Relaxed surfaces of TaMn2Cu3O6 (C2/m)

Miller indices refer to the conventional cell with roughly a = 5.5 Å, b = 9.6 Å, c = 6.1 Å, beta = 107.5°. A slab's termination, or an adsorbate's site, needn't be the most stable one. Unless it was free, the lattice is the bulk crystal's, which may come from another functional.

A (010) slab with CO added as an adsorbate (1 C, 6 Cu, 4 Mn, 13 O and 2 Ta atoms, net moment 2 μB), relaxed in r2SCAN with the first 12 atoms held:
26
Lattice="5.505 0 0 -1.8513 5.7701 0 0 0 22.8344" pbc="T T F"
Mn 0 0 6.363
O 1.717 1.045 6.385
O 1.937 4.725 6.385
Cu 1.827 2.885 6.502
Ta 2.753 0 7.702
O 4.433 1.082 7.81
O -0.779 4.689 7.81
Cu -0.926 2.885 7.929
O 1.936 1.053 9.242
O 1.718 4.717 9.242
Cu 1.827 2.885 9.276
Mn 0 0 9.429
Mn 2.78 0.017 10.917
O 4.689 1.061 11.079
Cu 4.557 2.892 11.061
O -1.063 4.72 11.097
O 1.675 1.164 12.455
Cu 1.838 2.969 12.463
Ta 0.082 0.069 12.619
O 1.959 4.78 12.609
Cu -0.843 2.896 13.81
O 4.485 1.046 13.949
O -0.657 4.742 13.856
Mn 2.852 0 14.036
C 2.274 0.762 15.653
O 1.942 1.178 16.668

A (010) slab with CO added as an adsorbate (1 C, 6 Cu, 4 Mn, 13 O and 2 Ta atoms), relaxed in r2SCAN with the first 12 atoms held:
26
Lattice="5.505 0 0 -1.8513 5.7701 0 0 0 22.8344" pbc="T T F"
Mn 0 0 6.363
O 1.717 1.045 6.385
O 1.937 4.725 6.385
Cu 1.827 2.885 6.502
Ta 2.753 0 7.702
O 4.433 1.082 7.81
O -0.779 4.689 7.81
Cu -0.926 2.885 7.929
O 1.936 1.053 9.242
O 1.718 4.717 9.242
Cu 1.827 2.885 9.276
Mn 0 0 9.429
Mn 2.754 0.001 10.911
O 4.684 1.047 11.085
Cu -0.924 2.883 11.051
O -1.031 4.718 11.083
Cu 1.825 2.894 12.461
Ta 0.011 0.003 12.63
O 1.706 1.081 12.551
O 1.954 4.705 12.586
Cu -0.904 2.886 13.82
O 4.541 1.068 13.941
O -0.847 4.704 13.926
Mn 2.768 0.014 14.006
C 2.232 0.55 16.062
O 1.579 1.13 16.782

A (010) slab (6 Cu, 4 Mn, 12 O and 2 Ta atoms), relaxed in r2SCAN with the first 12 atoms held:
24
Lattice="5.505 0 0 -1.8513 5.7701 0 0 0 22.8344" pbc="T T F"
Mn 0 0 6.363
O 1.717 1.045 6.385
O 1.937 4.725 6.385
Cu 1.827 2.885 6.502
Ta 2.753 0 7.702
O 4.433 1.082 7.81
O -0.779 4.689 7.81
Cu -0.926 2.885 7.929
O 1.936 1.053 9.242
O 1.718 4.717 9.242
Cu 1.827 2.885 9.276
Mn 0 0 9.429
Mn 2.753 0 10.906
O 4.689 1.054 11.092
Cu -0.926 2.885 11.058
O -1.035 4.718 11.093
Cu 1.826 2.887 12.406
O 1.681 1.083 12.524
O 1.973 4.69 12.527
Ta 0.001 0.001 12.632
Cu -0.923 2.886 13.832
O 4.471 1.047 13.949
O -0.815 4.726 13.948
Mn 2.753 0.003 13.972

A (010) slab (6 Cu, 4 Mn, 12 O and 2 Ta atoms), relaxed in HSE06+D4 with the first 12 atoms held:
24
Lattice="5.505 0 0 -1.8513 5.7701 0 0 0 22.8344" pbc="T T F"
Mn 0 0 6.363
O 1.717 1.045 6.385
O 1.937 4.725 6.385
Cu 1.827 2.885 6.502
Ta 2.753 0 7.702
O 4.433 1.082 7.81
O -0.779 4.689 7.81
Cu -0.926 2.885 7.929
O 1.936 1.053 9.242
O 1.718 4.717 9.242
Cu 1.827 2.885 9.276
Mn 0 0 9.429
Mn 2.753 0 10.904
Cu -0.926 2.885 11.048
O 4.692 1.053 11.103
O -1.038 4.717 11.103
Cu 1.827 2.885 12.424
O 1.668 1.081 12.528
O 1.986 4.689 12.528
Ta 0 0 12.63
Cu -0.926 2.885 13.914
Mn 2.753 0 13.957
O 4.486 1.038 13.953
O -0.832 4.732 13.953

A (010) slab with CO added as an adsorbate (1 C, 6 Cu, 4 Mn, 13 O and 2 Ta atoms), relaxed in HSE06+D4 with the first 12 atoms held:
26
Lattice="5.505 0 0 -1.8513 5.7701 0 0 0 22.8344" pbc="T T F"
Mn 0 0 6.363
O 1.717 1.045 6.385
O 1.937 4.725 6.385
Cu 1.827 2.885 6.502
Ta 2.753 0 7.702
O 4.433 1.082 7.81
O -0.779 4.689 7.81
Cu -0.926 2.885 7.929
O 1.936 1.053 9.242
O 1.718 4.717 9.242
Cu 1.827 2.885 9.276
Mn 0 0 9.429
Mn 2.754 0.003 10.907
Cu -0.923 2.879 11.035
O 4.686 1.045 11.097
O -1.031 4.713 11.094
O 1.68 1.085 12.533
Cu 1.822 2.896 12.452
O 1.973 4.703 12.576
Ta -1.845 5.759 12.623
O 4.563 1.065 13.95
Cu -0.897 2.893 13.91
O -0.853 4.721 13.946
Mn 2.761 0.056 13.978
C 1.887 0.774 16.039
O 1.146 1.196 16.765
